Relaxed surfaces of ZnS (P63mc)

Miller indices refer to the conventional cell with roughly a = 3.8 Å, c = 25.0 Å. A slab's termination, or an adsorbate's site, needn't be the most stable one. Unless it was free, the lattice is the bulk crystal's, which may come from another functional.

A (11-20) slab (48 S and 48 Zn atoms), relaxed in r2SCAN:
96
Lattice="6.5996 0 0 0 24.913 0 0 0 23.4657" pbc="T T F"
S 6.529 2.335 6.843
S 2.101 5.437 6.832
S 2.261 11.71 6.832
S 0.07 14.792 6.843
S 4.499 17.894 6.832
S 4.338 24.167 6.832
S 4.43 8.537 6.873
S 2.17 20.993 6.873
Zn 6.309 0.172 7.418
Zn 1.892 3.273 7.413
Zn 4.035 6.396 7.432
Zn 2.484 9.549 7.384
Zn 0.291 12.628 7.418
Zn 4.707 15.729 7.413
Zn 2.565 18.852 7.432
Zn 4.116 22.006 7.384
Zn 5.5 3.076 8.776
Zn 1.099 6.187 8.774
Zn 5.481 9.27 8.787
Zn 3.297 12.415 8.777
Zn 1.099 15.532 8.776
Zn 5.5 18.644 8.774
Zn 1.119 21.726 8.787
Zn 3.303 24.871 8.777
S 3.299 2.293 8.906
S 5.487 5.411 8.902
S 1.092 8.529 8.885
S 5.492 11.619 8.902
S 3.3 14.749 8.906
S 1.113 17.868 8.902
S 5.507 20.985 8.885
S 1.108 24.075 8.902
S 6.587 2.296 10.741
S 2.179 5.406 10.741
S 2.205 11.645 10.742
S 0.013 14.753 10.741
S 4.421 17.863 10.741
S 4.395 24.101 10.742
Zn 2.193 3.068 10.832
Zn 4.386 6.185 10.832
S 4.395 8.528 10.758
Zn 2.188 9.306 10.817
Zn 6.595 12.412 10.825
Zn 4.407 15.525 10.832
Zn 2.213 18.641 10.832
S 2.204 20.984 10.758
Zn 4.412 21.763 10.817
Zn 0.004 24.868 10.825
Zn 5.492 3.068 12.634
Zn 1.087 6.185 12.634
Zn 5.487 9.306 12.649
Zn 3.296 12.412 12.641
Zn 1.107 15.525 12.634
Zn 5.513 18.641 12.634
Zn 1.112 21.763 12.649
Zn 3.304 24.868 12.641
S 3.287 2.296 12.725
S 5.479 5.406 12.724
S 1.095 8.528 12.707
S 5.505 11.645 12.724
S 3.313 14.753 12.725
S 1.121 17.863 12.724
S 5.504 20.984 12.707
S 1.095 24.101 12.724
S -0.001 2.293 14.56
S 2.187 5.411 14.564
S 4.392 8.529 14.581
S 2.192 11.619 14.564
S 0.001 14.749 14.56
S 4.413 17.868 14.564
S 2.208 20.985 14.581
S 4.408 24.075 14.564
Zn 2.201 3.076 14.69
Zn 4.399 6.187 14.691
Zn 2.181 9.27 14.678
Zn 6.597 12.415 14.689
Zn 4.399 15.532 14.69
Zn 2.201 18.644 14.691
Zn 4.419 21.726 14.678
Zn 0.003 24.871 14.689
Zn 3.009 0.172 16.048
Zn 0.735 6.396 16.034
Zn 3.591 12.628 16.048
Zn 5.865 18.852 16.034
Zn 5.192 3.273 16.053
Zn 5.784 9.549 16.082
Zn 1.407 15.729 16.053
Zn 0.816 22.006 16.082
S 3.229 2.335 16.622
S 5.401 5.437 16.634
S 1.13 8.537 16.593
S 5.561 11.71 16.633
S 3.37 14.792 16.622
S 1.199 17.894 16.634
S 5.47 20.993 16.593
S 1.039 24.167 16.633

A (21-30) slab (72 S and 72 Zn atoms), relaxed in r2SCAN:
144
Lattice="10.081 0 0 0 24.913 0 0 0 25.5805" pbc="T T F"
S 2.142 21.013 6.836
S 4.301 24.189 7.194
S 4.448 17.888 7.255
Zn 2.477 18.931 7.469
S 6.464 2.351 7.641
S 6.597 14.779 7.695
Zn 3.938 22.064 7.703
Zn 4.594 15.761 7.874
S 8.588 21.037 8.026
S 8.611 5.424 8.099
S 8.773 11.687 8.125
Zn 6.094 0.205 8.157
Zn 6.76 12.635 8.308
Zn 0.644 21.889 8.415
S 0.665 24.161 8.438
Zn 8.269 3.241 8.594
S 0.806 8.506 8.594
S 0.731 17.868 8.584
Zn 8.894 9.52 8.719
Zn 8.785 18.968 8.697
Zn 2.772 0.094 8.778
S 2.82 2.381 8.869
S 2.888 14.72 9.021
Zn 0.308 6.339 9.07
Zn 4.934 3.174 9.208
Zn 0.853 15.715 9.18
S 4.987 5.489 9.314
Zn 5.073 18.691 9.348
S 5.048 21.002 9.432
S 5.063 11.602 9.461
Zn 3.017 12.544 9.626
Zn 7.248 21.787 9.728
Zn 7.13 6.038 9.767
Zn 7.221 15.536 9.805
S 7.258 8.476 9.925
S 7.207 17.858 9.895
S 7.212 24.102 9.886
Zn 5.224 9.392 10.023
Zn 9.428 24.853 10.121
S 9.381 2.28 10.342
Zn 9.37 12.374 10.26
S 9.342 14.718 10.374
Zn 1.511 3.036 10.564
S 1.431 21.002 10.594
Zn 1.443 9.204 10.684
S 1.463 5.391 10.791
S 1.418 11.58 10.82
Zn 1.466 18.709 10.778
Zn 3.695 6.096 11.046
S 3.591 24.117 10.993
S 3.627 17.859 11.05
Zn 3.575 21.804 11.083
S 3.592 8.483 11.232
Zn 3.633 15.554 11.255
S 5.752 2.31 11.438
S 5.793 14.744 11.51
Zn 5.719 24.895 11.5
Zn 5.805 12.426 11.694
Zn 7.884 3.054 11.949
S 7.925 5.397 11.941
S 7.916 20.981 11.886
S 7.956 11.623 11.973
Zn 7.911 18.645 12.02
Zn 7.954 9.273 12.07
Zn 0.012 21.759 12.243
S 10.076 24.092 12.318
Zn 10.075 6.16 12.426
S 0.033 8.51 12.427
S 0.003 17.849 12.36
Zn 10.062 15.517 12.52
Zn 2.178 24.861 12.621
S 2.159 2.283 12.763
S 2.162 14.74 12.818
Zn 2.142 12.404 12.959
Zn 4.339 3.061 13.061
S 4.318 5.393 13.221
Zn 4.327 18.616 13.154
S 4.287 20.966 13.154
Zn 4.308 9.302 13.338
S 4.325 11.636 13.262
Zn 6.447 21.729 13.51
Zn 6.49 6.189 13.56
Zn 6.517 15.51 13.632
S 6.476 17.854 13.64
S 6.445 24.079 13.608
S 6.485 8.524 13.694
Zn 8.596 24.882 13.886
S 8.609 2.288 14.071
Zn 8.682 12.439 14.08
S 8.65 14.767 14.143
Zn 0.688 3.097 14.326
S 0.728 20.94 14.349
S 0.694 5.402 14.53
Zn 0.745 9.347 14.497
Zn 0.625 18.552 14.535
S 0.73 11.661 14.588
Zn 2.855 6.252 14.802
S 2.857 17.847 14.789
S 2.903 24.037 14.76
Zn 2.878 21.661 14.896
S 2.889 8.545 14.986
Zn 2.809 15.492 15.017
S 5.059 2.261 15.207
S 5.021 14.737 15.238
Zn 5.031 24.83 15.32
Zn 4.973 12.397 15.46
Zn 9.177 21.849 15.558
S 7.194 5.402 15.685
S 7.189 11.646 15.694
S 7.144 20.933 15.656
Zn 7.18 3.079 15.776
Zn 7.271 18.494 15.813
Zn 7.154 9.33 15.853
Zn 1.303 0.087 15.955
S 9.353 8.546 16.149
S 9.339 24.059 16.119
Zn 9.328 6.235 16.232
S 9.414 17.946 16.267
Zn 3.467 3.258 16.401
Zn 9.468 15.631 16.373
Zn 4.013 18.795 16.511
S 1.432 2.263 16.559
S 1.5 14.837 16.711
Zn 1.548 12.55 16.803
Zn 5.616 6.511 16.883
Zn 5.507 21.977 16.862
S 3.589 5.411 16.996
Zn 6.132 15.697 16.987
S 3.514 20.963 16.987
S 3.656 11.704 17.142
Zn 3.677 9.433 17.165
Zn 7.641 0.179 17.272
Zn 8.307 12.662 17.423
S 5.791 17.88 17.481
S 5.629 24.144 17.456
S 5.814 8.581 17.554
Zn 9.808 3.304 17.707
S 7.805 2.322 17.885
Zn 0.382 9.607 17.877
S 7.938 14.807 17.939
Zn 1.844 6.475 18.112
S 9.953 5.432 18.326
S 0.02 11.733 18.387
S 2.179 8.556 18.744

A (11-21) slab (48 S and 48 Zn atoms), relaxed in r2SCAN with the first 36 atoms held:
96
Lattice="6.5996 0 0 3.2998 24.9857 0 0 0 25.1596" pbc="T T F"
S 2.2 11.355 10.532
Zn 6.6 12.131 10.591
S 6.6 14.458 10.769
Zn 4.4 15.234 10.828
S 4.4 17.56 11.006
Zn 8.799 18.341 11.066
S 8.799 20.672 11.244
Zn 4.4 21.448 11.304
S 4.4 23.775 11.482
Zn 6.6 24.551 11.541
S 3.3 1.892 11.719
Zn 5.5 2.668 11.778
S 5.5 4.995 11.956
Zn 1.1 5.775 12.016
S 1.1 8.106 12.194
Zn 5.5 8.883 12.254
S 5.5 11.21 12.431
Zn 3.3 11.985 12.491
S 3.3 14.313 12.669
Zn 7.699 15.088 12.728
S 7.699 17.415 12.906
Zn 5.5 18.196 12.966
S 5.5 20.526 13.144
Zn 7.699 21.303 13.203
S 7.699 23.63 13.381
Zn 3.3 24.406 13.441
S 6.6 1.747 13.619
Zn 2.2 2.523 13.678
S 2.2 4.85 13.856
Zn 4.4 5.63 13.915
S 4.4 7.961 14.094
Zn 2.2 8.738 14.153
S 2.2 11.064 14.331
Zn 6.6 11.84 14.39
S 6.6 14.167 14.568
Zn 4.4 14.943 14.628
S 6.674 14.68 6.816
S 4.455 17.912 7.091
Zn 4.842 15.692 7.376
S 8.737 20.964 7.358
S 4.331 24.118 7.564
Zn 2.504 18.76 7.746
S 3.23 2.21 7.808
Zn 4.095 21.904 7.926
S 5.408 5.305 8.042
Zn 6.306 24.983 8.189
S 1.14 8.384 8.325
Zn 5.197 3.095 8.423
S 5.619 11.535 8.556
Zn 7.349 6.209 8.689
Zn 7.616 15.287 8.709
Zn 5.788 9.35 8.904
S 3.301 14.641 8.857
Zn 3.655 12.433 9.093
Zn 5.484 18.449 9.065
S 7.683 17.666 9.152
Zn 7.706 21.533 9.322
S 5.497 20.802 9.357
S 7.711 23.886 9.602
Zn 3.313 24.661 9.562
S 6.611 2.012 9.839
Zn 2.216 2.786 9.799
Zn 4.414 5.897 10.037
S 2.204 5.114 10.078
S 4.383 8.221 10.324
Zn 2.189 9.025 10.266
S 4.388 17.273 14.809
Zn 8.765 18.05 14.908
S 8.811 20.39 15.052
Zn 4.43 21.115 15.155
S 4.422 23.473 15.273
Zn 6.63 24.236 15.397
S 3.325 1.603 15.509
Zn 5.538 2.348 15.636
S 5.531 4.707 15.746
Zn 1.156 5.446 15.88
S 1.131 7.829 16.041
Zn 5.468 8.449 16.078
Zn 8.012 15.101 16.104
S 5.365 10.861 16.159
Zn 3.176 11.904 16.304
Zn 5.836 18.168 16.326
S 3.383 14.122 16.58
Zn 7.416 21.289 16.617
S 7.787 17.195 16.842
Zn 9.621 24.353 16.825
S 5.458 20.262 17.042
Zn 1.912 2.447 17.068
Zn 4.085 5.52 17.298
S 7.641 23.412 17.316
S 6.538 1.498 17.545
Zn 7.015 10.951 17.511
Zn 2.602 8.66 17.583
S 2.124 4.582 17.797
S 4.528 7.629 18.021
S 2.372 10.815 18.322

A (11-22) slab (48 S and 48 Zn atoms), relaxed in r2SCAN with the first 36 atoms held:
96
Lattice="6.5996 0 0 0 25.2026 0 0 0 24.8866" pbc="T T F"
Zn 2.2 2.501 10.384
Zn 1.1 15.102 10.384
S 2.2 4.808 10.736
S 1.1 17.409 10.736
Zn 4.4 5.582 10.855
Zn 5.5 18.183 10.855
S 4.4 7.892 11.208
S 5.5 20.494 11.208
Zn 2.2 8.662 11.326
Zn 1.1 21.264 11.326
S 2.2 10.969 11.679
S 1.1 23.57 11.679
Zn 0 11.738 11.796
Zn 3.3 24.34 11.796
S 3.3 1.444 12.149
S 0 14.045 12.149
Zn 5.5 2.213 12.267
Zn 4.4 14.814 12.267
S 5.5 4.52 12.62
S 4.4 17.121 12.62
Zn 1.1 5.294 12.738
Zn 2.2 17.895 12.738
S 1.1 7.604 13.091
S 2.2 20.206 13.091
Zn 5.5 8.374 13.209
Zn 4.4 20.976 13.209
S 5.5 10.681 13.562
S 4.4 23.282 13.562
Zn 3.3 11.45 13.68
Zn 0 24.052 13.68
S 0 1.156 14.033
S 3.3 13.757 14.033
Zn 2.2 1.925 14.15
Zn 1.1 14.526 14.15
S 2.2 4.232 14.503
S 1.1 16.833 14.503
S 2.11 5.33 6.801
S 1.19 17.931 6.801
S 4.485 8.489 7.359
S 5.414 21.09 7.359
Zn 3.93 6.29 7.464
Zn 5.969 18.892 7.464
S 2.262 11.573 7.816
S 1.038 24.174 7.816
Zn 2.51 9.334 8.005
Zn 0.79 21.936 8.005
S 3.175 2.025 8.327
S 0.124 14.626 8.327
Zn 0.299 12.403 8.517
Zn 3.001 25.004 8.517
Zn 1.183 5.767 8.742
Zn 2.117 18.368 8.742
Zn 5.134 2.887 8.924
S 5.492 5.117 8.854
Zn 4.766 15.488 8.924
S 4.408 17.718 8.854
Zn 5.526 8.877 9.341
Zn 4.373 21.478 9.341
S 1.115 8.123 9.361
S 2.184 20.724 9.361
S 5.486 11.196 9.842
Zn 3.303 12.016 9.808
S 4.413 23.798 9.842
Zn 6.597 24.617 9.808
S 6.587 1.715 10.288
S 3.313 14.317 10.288
Zn 4.446 4.943 14.657
Zn 5.453 17.545 14.657
S 4.403 7.299 14.997
S 5.496 19.9 14.997
Zn 2.185 8.015 15.12
Zn 1.115 20.616 15.12
S 2.213 10.388 15.478
S 1.087 22.989 15.478
Zn 6.561 11.057 15.564
Zn 3.339 23.659 15.564
S 3.435 0.841 15.846
S 6.464 13.442 15.846
Zn 5.644 1.81 16.073
Zn 0.766 5.027 16.095
Zn 4.255 14.412 16.073
Zn 2.534 17.628 16.095
S 5.423 4.006 16.549
S 4.476 16.608 16.549
Zn 5.809 8.052 16.607
Zn 4.09 20.653 16.607
S 1.184 7.047 16.974
S 2.116 19.648 16.974
Zn 3.688 11.077 17.055
Zn 6.211 23.678 17.055
Zn 1.796 0.775 17.211
Zn 1.504 13.377 17.211
S 5.651 10.129 17.492
S 4.248 22.73 17.492
S 6.435 0.569 17.994
S 3.465 13.17 17.994
